Relaxed structures from a DFT study of Cu on Al's site in Al2O3 (R-3c)

They can include metastable forms, forms that only their symmetry keeps from distorting, and reference structures, such as a clean host or a free molecule. Many lattices were held, and may come from another functional. Learned potentials proposed many of the starting structures, and made any amorphous part.

A supercell with the defect (75 Al, 1 Cu and 114 O atoms, charge +1, net moment 1 μB), relaxed in HSE06:
190
Lattice="4.7596 10.9917 -4.3321 7.1393 -9.6178 -4.3321 -11.8989 -1.374 -4.3321" pbc="T T T"
Al 0.004 -0.002 -11.088
Al 0.01 -2.754 -10.602
Al -2.376 1.382 -10.596
Al 2.383 1.374 -10.592
O -0.714 -1.263 -9.762
O 1.465 -0.003 -9.751
O -3.114 -5.383 -9.749
O -0.926 -4.114 -9.739
O -3.11 -2.857 -9.746
O 1.653 -2.861 -9.749
O 4.035 -1.264 -9.745
O -3.303 0.002 -9.747
O 6.219 0 -9.747
O -0.727 1.257 -9.745
O 4.033 1.261 -9.746
O -3.108 2.86 -9.748
O 1.652 2.856 -9.747
O -0.924 4.117 -9.747
O -3.109 5.384 -9.749
Al -2.356 -1.369 -8.971
Al -4.771 -5.501 -8.906
Al 0.001 -5.498 -8.905
Al 2.389 -1.38 -8.909
Al 7.139 -1.374 -8.907
Al 0.001 2.75 -8.905
Al 4.76 2.748 -8.905
Al -4.758 2.763 -8.907
Al -2.387 6.866 -8.901
Al -4.759 -8.244 -8.424
Al -2.401 -4.152 -8.442
Al 2.383 -4.125 -8.427
Al -4.774 0.046 -8.441
Al 0.04 0.005 -8.445
Al 4.76 0.001 -8.422
Al 9.519 0 -8.429
Al -2.378 4.125 -8.426
Al 2.38 4.115 -8.422
Al -4.757 8.243 -8.427
O -3.837 -9.619 -7.585
O -6.41 -8.356 -7.581
O -1.652 -8.356 -7.581
O -4.032 -6.758 -7.581
O 0.726 -6.757 -7.58
O -6.218 -5.496 -7.581
O -1.461 -5.493 -7.58
O 3.303 -5.498 -7.583
O -4.033 -4.234 -7.582
O 0.731 -4.236 -7.582
O 5.487 -4.232 -7.581
O -6.405 -2.638 -7.576
O -1.62 -2.634 -7.623
O 3.104 -2.636 -7.577
O 7.868 -2.634 -7.581
O -3.814 -1.397 -7.565
O 0.92 -1.374 -7.584
O 5.683 -1.369 -7.573
O 10.442 -1.373 -7.584
O -6.401 -0.112 -7.577
O -1.657 -0.075 -7.64
O 3.107 -0.112 -7.58
O 7.87 -0.112 -7.579
O -4.028 1.489 -7.582
O 0.731 1.485 -7.582
O 5.491 1.481 -7.574
O 10.247 1.485 -7.583
O -6.215 2.747 -7.581
O 3.306 2.746 -7.58
O 8.064 2.749 -7.583
O -1.455 2.752 -7.583
O -4.029 4.009 -7.581
O 0.73 4.009 -7.58
O 5.489 4.007 -7.58
O -6.411 5.607 -7.581
O -1.652 5.608 -7.58
O 3.11 5.607 -7.582
O -3.838 6.869 -7.583
O 0.923 6.868 -7.576
O -6.408 8.13 -7.591
O -1.655 8.131 -7.577
O -4.031 9.729 -7.584
Al 9.519 -2.748 -6.752
Al 7.145 1.377 -6.751
Al -7.141 -6.87 -6.741
Al -2.38 -6.874 -6.737
Al 2.378 -6.868 -6.74
Al -4.782 -2.788 -6.705
Al 0.025 -2.761 -6.746
Al 4.758 -2.747 -6.739
Al -7.141 1.375 -6.736
Al -2.381 1.402 -6.737
Al 2.382 1.377 -6.738
Al -4.757 5.495 -6.741
Al -0.002 5.493 -6.736
Al 4.759 5.487 -6.734
Al -2.383 9.618 -6.736
Al 2.379 -9.617 -6.252
Al -4.758 -5.512 -6.256
Al -0.002 -5.501 -6.257
Al 4.756 -5.494 -6.257
Al -7.142 -1.375 -6.252
Cu -2.383 -1.374 -6.323
Al 2.385 -1.363 -6.259
Al 7.137 -1.379 -6.261
Al -9.52 2.747 -6.258
Al 4.759 2.747 -6.258
Al -4.768 2.751 -6.256
Al 0.005 2.753 -6.259
Al -2.379 6.868 -6.255
Al 2.377 6.867 -6.251
Al 7.141 6.869 -6.257
O -0.739 -1.466 -5.457
O 4.031 -9.729 -5.42
O 1.651 -8.13 -5.416
O 6.408 -8.132 -5.418
O -0.923 -6.87 -5.414
O 3.835 -6.869 -5.418
O -3.109 -5.615 -5.414
O 1.649 -5.602 -5.416
O 6.407 -5.609 -5.415
O -5.489 -4.022 -5.409
O -0.73 -3.999 -5.421
O 4.024 -4.006 -5.417
O -8.062 -2.751 -5.417
O -3.331 -2.806 -5.416
O 1.433 -2.729 -5.413
O 6.214 -2.748 -5.414
O -10.249 -1.488 -5.425
O -5.484 -1.495 -5.415
O 4.032 -1.483 -5.413
O -7.867 0.112 -5.415
O -3.132 0.148 -5.433
O 1.645 0.113 -5.415
O 6.435 0.109 -5.383
O -10.443 1.374 -5.416
O -5.684 1.373 -5.414
O -0.929 1.377 -5.423
O 3.842 1.372 -5.412
O -7.87 2.637 -5.414
O -3.113 2.632 -5.414
O 1.653 2.634 -5.414
O 6.414 2.641 -5.416
O -5.49 4.234 -5.415
O -0.729 4.233 -5.415
O 4.032 4.233 -5.414
O -3.303 5.495 -5.415
O 1.457 5.494 -5.413
O 6.215 5.499 -5.415
O -0.728 6.758 -5.413
O 4.03 6.759 -5.418
O 1.651 8.358 -5.418
O 6.408 8.356 -5.425
O 3.836 9.618 -5.423
Al 4.758 -8.242 -4.577
Al -2.372 -4.144 -4.563
Al 2.38 -4.123 -4.571
Al -9.52 -0.001 -4.576
Al -4.782 -0.007 -4.562
Al 0.001 0.036 -4.56
Al 4.761 -0.001 -4.565
Al -2.378 4.128 -4.571
Al 2.38 4.122 -4.572
Al 4.76 8.244 -4.58
Al 2.379 -6.868 -4.092
Al -4.769 -2.751 -4.065
Al -0.001 -2.778 -4.063
Al 4.757 -2.749 -4.093
Al -7.144 1.376 -4.089
Al -2.376 1.389 -4.074
Al 2.386 1.378 -4.09
Al 0 5.496 -4.09
Al 4.759 5.495 -4.09
O 3.108 -5.383 -3.25
O -1.655 -2.858 -3.26
O 3.102 -2.858 -3.256
O -4.028 -1.262 -3.259
O 0.712 -1.265 -3.269
O -1.461 0.002 -3.263
O -4.03 1.259 -3.253
O 0.728 1.264 -3.25
O 0.923 -4.131 -3.248
O -6.218 -0.002 -3.249
O 3.305 0 -3.249
O -1.648 2.864 -3.248
O 3.11 2.861 -3.248
O 0.923 4.123 -3.248
O 3.11 5.385 -3.247
Al -2.381 -1.373 -2.41
Al 2.377 -1.374 -2.412
Al 0.002 2.753 -2.403
Al -0.004 0.003 -1.92

A supercell with the defect (75 Al, 1 Cu and 114 O atoms, charge +1, net moment 3 μB), relaxed in HSE06:
190
Lattice="4.7596 10.9917 -4.3321 7.1393 -9.6178 -4.3321 -11.8989 -1.374 -4.3321" pbc="T T T"
Al -0.002 0.001 -11.081
Al 0.003 -2.748 -10.593
Al -2.381 1.38 -10.594
Al 2.38 1.374 -10.589
O 1.651 -2.861 -9.751
O -0.726 -1.259 -9.758
O -3.307 0.002 -9.754
O 1.461 -0.002 -9.751
O 6.223 -0.002 -9.757
O -3.101 5.391 -9.754
O -3.12 -5.376 -9.729
O -0.926 -4.12 -9.746
O -3.111 -2.861 -9.749
O 4.033 -1.261 -9.746
O -0.729 1.262 -9.749
O 4.033 1.262 -9.748
O -3.105 2.866 -9.749
O 1.649 2.859 -9.746
O -0.917 4.131 -9.747
Al -4.776 -5.512 -8.914
Al 0.002 -5.495 -8.906
Al -2.378 -1.372 -8.937
Al 2.384 -1.379 -8.908
Al 7.136 -1.375 -8.904
Al -0.006 2.747 -8.903
Al 4.765 2.746 -8.902
Al -4.757 2.757 -8.906
Al -2.395 6.869 -8.9
Al -4.759 -8.243 -8.42
Al -2.379 -4.131 -8.431
Al 2.382 -4.125 -8.427
Al -4.774 0.024 -8.437
Al 0.026 0 -8.44
Al 4.758 0 -8.42
Al 9.518 -0.001 -8.424
Al -2.38 4.124 -8.424
Al 2.378 4.084 -8.416
Al -4.763 8.246 -8.422
O -3.838 -9.613 -7.579
O -6.407 -8.35 -7.581
O -1.65 -8.356 -7.578
O 0.73 -6.761 -7.58
O -4.028 -6.735 -7.579
O -6.201 -5.475 -7.577
O -1.457 -5.494 -7.577
O 3.304 -5.498 -7.581
O 0.733 -4.238 -7.582
O 5.489 -4.234 -7.579
O -6.462 -2.635 -7.602
O -1.612 -2.642 -7.62
O 3.11 -2.639 -7.587
O 7.867 -2.636 -7.58
O -3.869 -1.399 -7.609
O 0.929 -1.374 -7.589
O 5.684 -1.374 -7.581
O 10.44 -1.373 -7.584
O -6.415 -0.113 -7.577
O -1.659 -0.076 -7.63
O 3.11 -0.113 -7.582
O 7.868 -0.113 -7.584
O -4.034 1.491 -7.585
O 0.731 1.484 -7.583
O 5.491 1.483 -7.582
O 10.246 1.487 -7.589
O 3.307 2.738 -7.577
O 8.065 2.748 -7.585
O -6.217 2.751 -7.579
O -1.458 2.752 -7.582
O -4.031 4.014 -7.585
O 0.729 4.004 -7.577
O 5.491 4.007 -7.578
O -6.415 5.609 -7.582
O -1.649 5.614 -7.588
O 3.115 5.58 -7.559
O -3.84 6.87 -7.583
O 0.928 6.854 -7.57
O -6.413 8.133 -7.587
O -1.669 8.13 -7.575
O -4.033 9.731 -7.58
O -3.996 -4.172 -7.503
Al -4.874 -2.719 -6.805
Al -7.132 -6.865 -6.739
Al -2.371 -6.872 -6.737
Al 2.383 -6.872 -6.739
Al 0.024 -2.751 -6.739
Al 4.757 -2.749 -6.748
Al 9.518 -2.743 -6.743
Al -7.142 1.382 -6.738
Al -2.39 1.393 -6.733
Al 2.38 1.369 -6.735
Al 7.141 1.375 -6.747
Al -4.762 5.496 -6.741
Al -0.007 5.482 -6.73
Al 4.773 5.489 -6.726
Al -2.389 9.622 -6.731
Al 2.373 -9.609 -6.254
Al 0.011 -5.505 -6.261
Al 4.757 -5.501 -6.261
Al -7.168 -1.355 -6.257
Al 2.383 -1.371 -6.263
Al 7.137 -1.372 -6.261
Cu -2.347 -1.349 -6.311
Al 0.002 2.744 -6.256
Al 4.76 2.749 -6.255
Al -4.764 2.751 -6.257
Al 7.142 6.873 -6.259
Al -4.746 -5.492 -6.246
Al -9.523 2.75 -6.25
Al -2.385 6.866 -6.25
Al 2.365 6.857 -6.22
O 4.027 -9.736 -5.427
O 1.65 -8.132 -5.415
O 6.411 -8.135 -5.417
O -0.922 -6.873 -5.41
O 3.838 -6.874 -5.418
O -3.099 -5.612 -5.4
O 1.656 -5.613 -5.414
O 6.405 -5.612 -5.412
O -5.458 -3.982 -5.413
O -0.71 -4.023 -5.409
O 4.035 -4.013 -5.415
O 1.473 -2.755 -5.418
O -8.057 -2.745 -5.416
O 6.225 -2.745 -5.402
O -10.247 -1.485 -5.413
O -5.469 -1.508 -5.437
O -0.649 -1.487 -5.419
O 4.03 -1.488 -5.425
O -7.871 0.116 -5.409
O 1.659 0.115 -5.415
O 6.408 0.112 -5.411
O -3.133 0.166 -5.417
O -10.445 1.378 -5.408
O -5.688 1.373 -5.415
O -0.925 1.372 -5.421
O 3.838 1.378 -5.414
O -7.872 2.639 -5.412
O -3.113 2.645 -5.415
O 1.651 2.635 -5.411
O 6.411 2.641 -5.416
O -5.49 4.234 -5.416
O -0.729 4.232 -5.415
O 4.033 4.235 -5.407
O -3.303 5.495 -5.416
O 1.454 5.488 -5.403
O 6.217 5.501 -5.414
O -0.729 6.756 -5.416
O 4.026 6.762 -5.419
O 1.649 8.355 -5.42
O 6.413 8.357 -5.416
O 3.834 9.612 -5.425
O -3.18 -2.77 -5.286
Al 4.76 -8.245 -4.578
Al 2.384 -4.132 -4.574
Al -9.524 0.002 -4.569
Al -4.768 -0.003 -4.579
Al 0.009 0.014 -4.57
Al 4.745 0.004 -4.584
Al -2.38 4.123 -4.573
Al 2.381 4.116 -4.564
Al 4.762 8.245 -4.574
Al -2.3 -4.225 -4.506
Al 2.383 -6.871 -4.091
Al 4.74 -2.757 -4.11
Al 0.029 -2.746 -4.097
Al -7.14 1.375 -4.09
Al -2.378 1.377 -4.086
Al 2.378 1.379 -4.089
Al -0.001 5.493 -4.085
Al 4.757 5.495 -4.083
Al -4.805 -2.778 -4.045
O 3.115 -5.382 -3.25
O -1.653 -2.861 -3.273
O 3.105 -2.861 -3.251
O -4.015 -1.294 -3.291
O -6.211 -0.014 -3.258
O -1.457 -0.006 -3.259
O 0.922 -4.125 -3.247
O 0.732 -1.262 -3.245
O 3.293 0.007 -3.246
O -4.033 1.25 -3.245
O 0.727 1.263 -3.249
O -1.651 2.859 -3.249
O 3.106 2.862 -3.244
O 0.921 4.123 -3.239
O 3.104 5.387 -3.242
Al -2.377 -1.369 -2.405
Al 2.378 -1.375 -2.406
Al -0.001 2.746 -2.404
Al 0.003 -0.001 -1.925
